Relaxed point defects in BaNa2Te2 (P-3m1)

Each is one defect in a periodic cell, named by the atoms that it adds and removes. Nearby atoms may have rearranged, and its site needn't be the most stable one. Unless it was free, the lattice is the bulk crystal's, which may come from another functional.

Sb in place of one Te atom (Ba10Na20SbTe19, charge +1, atomic moments summing to 0.8 μB), relaxed in r2SCAN:
50
Lattice="7.6103 -4.3938 8.2598 10.1471 0 -8.2598 5.0735 8.7876 8.2598" pbc="T T T"
Na 12.695 -1.502 -3.087
Na 10.121 2.958 -2.952
Te 12.649 1.485 -2.078
Te 7.618 1.466 -2.04
Te 15.268 -2.917 -1.944
Ba 15.114 0.095 -0.065
Ba 5.092 -0.021 -0.007
Ba 10.129 -0.009 0.005
Ba 7.628 4.405 0.013
Ba 12.675 4.412 0
Te 7.616 -1.472 2.019
Sb 17.781 -1.467 1.971
Te 12.689 -1.443 1.998
Te 5.08 2.928 1.994
Te 10.146 2.936 1.999
Te 15.188 2.961 1.993
Te 12.716 7.35 1.996
Na 15.059 -2.998 3.131
Na 10.15 -2.932 3.096
Na 2.642 1.351 3.055
Na 7.62 1.445 3.096
Na 12.672 1.484 3.082
Na 17.696 1.597 3.093
Na 10.16 5.872 3.092
Na 15.23 5.872 3.101
Na 5.092 2.915 5.138
Na 7.635 7.31 5.142
Na 7.628 -1.472 5.176
Na 12.684 -1.455 5.162
Na 10.144 2.946 5.156
Na 20.3 2.921 5.168
Na 15.22 2.961 5.159
Na 12.698 7.293 5.173
Te 12.715 1.487 6.222
Te 17.753 1.478 6.223
Te 5.087 5.815 6.216
Te 10.155 5.852 6.243
Te 10.159 -2.929 6.265
Te 7.62 1.433 6.287
Te 15.23 5.861 6.256
Ba 10.28 0.045 8.161
Ba 5.137 8.651 8.186
Ba 7.634 4.374 8.255
Ba 12.697 4.413 8.264
Ba 17.756 4.399 8.253
Te 10.151 2.883 10.273
Te 15.234 2.935 10.265
Te 7.644 7.269 10.271
Na 12.704 1.468 11.349
Na 10.173 5.833 11.373

Sb in place of one Te atom (Ba10Na20SbTe19, charge +3), loosely relaxed in r2SCAN:
50
Lattice="7.6103 -4.3938 8.2598 10.1471 0 -8.2598 5.0735 8.7876 8.2598" pbc="T T T"
Na 12.431 -1.61 -3.125
Na 9.958 2.862 -3.092
Te 12.594 1.527 -2.328
Te 15.175 -2.887 -1.991
Te 7.458 1.471 -2.05
Ba 4.942 -0.112 -0.163
Ba 14.895 0.111 -0.216
Ba 9.983 -0.02 -0.057
Ba 12.624 4.411 -0.08
Te 12.577 -1.424 1.915
Te 10.059 2.938 1.896
Te 15.118 2.871 1.912
Te 12.658 7.32 1.945
Te 7.396 -1.428 2.012
Te 4.813 3.005 2.073
Na 10.03 -2.899 3.041
Na 12.566 1.48 3.048
Na 10.114 5.841 3.045
Na 7.676 1.467 3.092
Na 17.556 1.663 3.111
Na 15.137 5.797 3.05
Na 14.607 -3.217 3.21
Na 4.229 0.379 3.631
Na 7.534 -1.518 5.13
Na 12.558 -1.398 5.11
Na 10.072 2.939 5.078
Na 15.093 2.932 5.104
Na 12.63 7.239 5.138
Na 7.687 7.359 5.131
Na 20.351 2.864 5.305
Na 5.101 3.177 5.285
Te 17.696 1.419 6.126
Te 10.052 -2.922 6.219
Te 7.47 1.413 6.21
Te 12.603 1.48 6.204
Te 10.11 5.78 6.228
Te 15.095 5.809 6.249
Te 5.197 5.972 6.392
Ba 10.126 0.012 7.953
Ba 15.17 0.066 8.18
Ba 7.594 4.346 8.239
Ba 12.655 4.37 8.23
Ba 17.686 4.387 8.179
Ba 5.106 8.716 8.282
Te 15.22 2.956 10.229
Te 7.619 7.202 10.285
Te 10.162 2.585 10.383
Na 10.087 5.662 11.403
Na 12.878 1.563 11.524
Sb 10.114 -0.239 11.738

Sb in place of one Te atom (Ba10Na20SbTe19, charge +2, atomic moments summing to 0.5 μB), relaxed in r2SCAN:
50
Lattice="7.6103 -4.3938 8.2598 10.1471 0 -8.2598 5.0735 8.7876 8.2598" pbc="T T T"
Na 12.616 -1.556 -3.136
Na 9.99 3.023 -3.015
Te 12.539 1.494 -2.214
Te 7.555 1.445 -2.075
Te 15.224 -2.939 -1.952
Ba 14.975 0.104 -0.21
Ba 5.077 -0.106 -0.055
Ba 12.599 4.395 -0.077
Ba 10.052 -0.024 -0.027
Te 5.147 2.832 1.901
Te 10.106 2.895 1.95
Te 15.093 2.897 1.924
Te 7.572 -1.553 1.996
Te 12.663 -1.428 1.966
Te 12.687 7.302 1.963
Na 2.774 1.244 3.007
Na 10.129 -2.951 3.084
Na 7.619 1.376 3.077
Na 12.599 1.461 3.08
Na 10.145 5.799 3.069
Na 15.18 5.809 3.067
Na 14.788 -3.171 3.189
Na 17.458 1.731 3.223
Na 7.591 -1.527 5.139
Na 10.09 2.884 5.11
Na 5.038 2.968 5.068
Na 12.614 -1.456 5.164
Na 15.074 2.963 5.161
Na 12.675 7.238 5.158
Na 7.677 7.28 5.156
Na 20.303 2.831 5.286
Te 12.64 1.454 6.225
Te 15.186 5.839 6.236
Te 10.101 -2.985 6.274
Te 7.548 1.375 6.266
Te 17.618 1.539 6.284
Te 5.167 5.815 6.286
Te 10.151 5.753 6.257
Ba 10.22 -0.057 8.096
Ba 7.585 4.306 8.214
Ba 12.714 4.358 8.243
Ba 17.703 4.4 8.248
Ba 5.08 8.597 8.154
Ba 15.188 -0.009 8.251
Te 7.594 7.211 10.238
Te 15.225 2.91 10.281
Te 10.091 2.686 10.363
Na 12.817 1.383 11.406
Na 10.136 5.834 11.423
Sb 9.846 0.049 11.691

Sb in place of one Te atom (Ba19Na38SbTe37, charge -1), relaxed in r2SCAN:
95
Lattice="12.6838 -4.3938 -8.2598 -2.5368 13.1814 -8.2598 2.5368 4.3938 16.5197" pbc="T T T"
Na 10.148 5.866 -13.431
Na 7.605 7.35 -11.359
Na 10.146 2.928 -11.342
Te 10.143 5.868 -10.272
Te 2.537 10.249 -10.267
Te 7.602 10.249 -10.231
Ba 7.618 4.383 -8.264
Ba 5.077 8.791 -8.259
Ba 10.15 8.798 -8.269
Ba 10.213 -0.035 -8.202
Sb 12.685 -1.463 -6.291
Te 5.074 2.936 -6.249
Te 10.132 2.968 -6.243
Te 2.545 7.312 -6.247
Te 7.614 7.328 -6.243
Te 0.027 11.687 -6.241
Te 5.077 11.715 -6.238
Te 10.142 11.717 -6.237
Na 10.21 -2.887 -5.176
Na 12.677 1.401 -5.184
Na 7.616 1.462 -5.167
Na 5.084 5.862 -5.153
Na 10.152 5.865 -5.164
Na 2.54 10.238 -5.163
Na 7.612 10.252 -5.156
Na 12.685 -1.456 -3.174
Na 7.627 -1.473 -3.097
Na 5.072 2.942 -3.079
Na 10.162 2.931 -3.099
Na 2.54 7.313 -3.08
Na 7.616 7.323 -3.087
Na -0.005 11.735 -3.105
Na 5.069 11.719 -3.089
Na 10.147 11.721 -3.075
Te 2.56 1.454 -2.039
Te 7.616 1.463 -2.01
Te 12.682 1.482 -1.975
Te -0.001 5.887 -2.041
Te 5.086 5.868 -2.013
Te 10.151 5.864 -2.01
Te 2.537 10.257 -2.009
Te 7.604 10.256 -2.009
Ba 5.055 0.011 0.007
Ba 10.155 -0.001 -0.007
Ba 7.595 4.394 -0.006
Ba 12.684 4.396 0.001
Ba -0.001 8.767 0.005
Ba 5.066 8.774 -0.003
Ba 10.152 8.804 -0.002
Ba 2.534 13.181 0.001
Ba 7.633 13.197 0.013
Ba 0.003 0.078 0.058
Ba 2.473 4.357 0.055
Te 5.114 2.92 2.015
Te 10.149 2.938 2.012
Te 7.605 7.319 2.009
Te 12.679 7.323 2.011
Te 2.548 7.359 2.016
Te 0.004 11.717 2.015
Te 5.078 11.718 2.016
Te 10.127 11.691 2.021
Na 2.484 1.503 3.081
Na 7.627 1.465 3.102
Na 12.681 1.47 3.1
Na 5.058 5.85 3.085
Na 10.141 5.868 3.104
Na 7.612 10.243 3.093
Na 2.543 10.253 3.092
Na 5.056 14.65 3.099
Na -0.011 14.65 3.105
Na 5.061 2.919 5.161
Na 10.153 2.948 5.175
Na 2.521 7.315 5.161
Na 7.609 7.321 5.162
Na 0.007 11.72 5.166
Na 5.075 11.718 5.164
Na 2.517 16.111 5.177
Te 12.66 1.454 6.225
Te 5.067 5.857 6.248
Te 10.134 5.869 6.246
Te 2.542 10.253 6.249
Te 7.606 10.254 6.247
Te 2.546 1.461 6.286
Te 7.61 1.464 6.253
Te -0.003 14.636 6.252
Ba 2.524 4.39 8.254
Ba 7.626 4.395 8.258
Ba 5.075 8.783 8.259
Ba 2.527 13.197 8.261
Te 5.064 2.928 10.273
Te 10.109 2.927 10.28
Te 2.541 7.327 10.278
Na 5.077 5.86 11.355
Na 2.531 10.255 11.354
Na 2.537 7.322 13.463

Sb in place of one Te atom (Ba19Na38SbTe37, atomic moments summing to 0.4 μB), relaxed in r2SCAN:
95
Lattice="12.6838 -4.3938 -8.2598 -2.5368 13.1814 -8.2598 2.5368 4.3938 16.5197" pbc="T T T"
Na 10.148 5.854 -13.436
Na 10.154 2.927 -11.359
Na 7.606 7.318 -11.38
Te 10.142 5.855 -10.286
Te 2.526 10.248 -10.288
Te 7.606 10.257 -10.304
Ba 10.095 0.023 -8.256
Ba 7.596 4.405 -8.277
Ba 5.065 8.786 -8.278
Ba 10.142 8.787 -8.278
Sb 12.682 -1.47 -6.295
Te 5.066 2.933 -6.265
Te 10.12 2.968 -6.272
Te 2.536 7.31 -6.252
Te 7.607 7.335 -6.265
Te 0.017 11.683 -6.263
Te 5.074 11.708 -6.261
Te 10.144 11.722 -6.273
Na 10.1 -2.948 -5.231
Na 7.6 1.468 -5.187
Na 12.672 1.499 -5.225
Na 5.08 5.859 -5.185
Na 10.149 5.879 -5.18
Na 2.537 10.238 -5.173
Na 7.617 10.256 -5.179
Na 7.596 -1.465 -3.117
Na 5.066 2.928 -3.115
Na 10.136 2.927 -3.127
Na 2.534 7.312 -3.097
Na 7.621 7.332 -3.109
Na -0.006 11.716 -3.114
Na 5.072 11.712 -3.109
Na 10.149 11.728 -3.105
Na 12.67 -1.445 -3.033
Te 2.529 1.472 -2.017
Te 7.602 1.463 -2.03
Te 12.681 1.472 -2.038
Te -0.003 5.842 -1.996
Te 5.09 5.866 -2.035
Te 10.154 5.856 -2.032
Te 2.533 10.252 -2.027
Te 7.614 10.259 -2.029
Ba 5.075 -0.005 -0.015
Ba 10.139 0.006 -0.012
Ba 2.585 4.411 0.001
Ba 7.623 4.395 -0.018
Ba 12.687 4.394 -0.018
Ba -0.002 8.794 -0.013
Ba 5.081 8.795 -0.018
Ba 10.144 8.775 -0.017
Ba 2.532 13.187 -0.025
Ba 7.605 13.183 -0.014
Te 5.118 2.929 1.989
Te 10.158 2.929 2.002
Te 7.607 7.315 1.996
Te 12.685 7.315 2.001
Te 2.552 7.355 1.989
Te 0 11.722 1.989
Te 5.071 11.724 1.991
Te 10.132 11.683 1.993
Na 2.579 1.446 3.027
Na 7.628 1.456 3.083
Na 12.688 1.468 3.088
Na 5.066 5.862 3.077
Na 10.146 5.861 3.078
Na 7.602 10.238 3.076
Na 2.542 10.263 3.075
Na -0.013 14.646 3.079
Na 5.049 14.649 3.082
Na 5.073 2.937 5.135
Na 2.54 7.327 5.137
Na 7.601 7.323 5.146
Na 0.008 11.71 5.147
Na 5.075 11.712 5.145
Na 10.15 2.94 5.161
Na 2.524 16.119 5.155
Te 2.523 1.474 6.207
Te 7.608 1.466 6.231
Te 12.69 1.473 6.248
Te 5.067 5.863 6.232
Te 10.132 5.871 6.23
Te 2.54 10.249 6.232
Te 7.602 10.252 6.232
Te 0 14.628 6.226
Ba 2.534 4.403 8.246
Ba 7.591 4.397 8.242
Ba 5.068 8.788 8.248
Ba 2.539 13.166 8.248
Ba 0.003 17.53 8.257
Te 5.056 2.932 10.254
Te 10.1 2.936 10.25
Te 2.537 7.327 10.265
Na 5.07 5.863 11.342
Na 2.526 10.249 11.358
Na 2.534 7.325 13.423
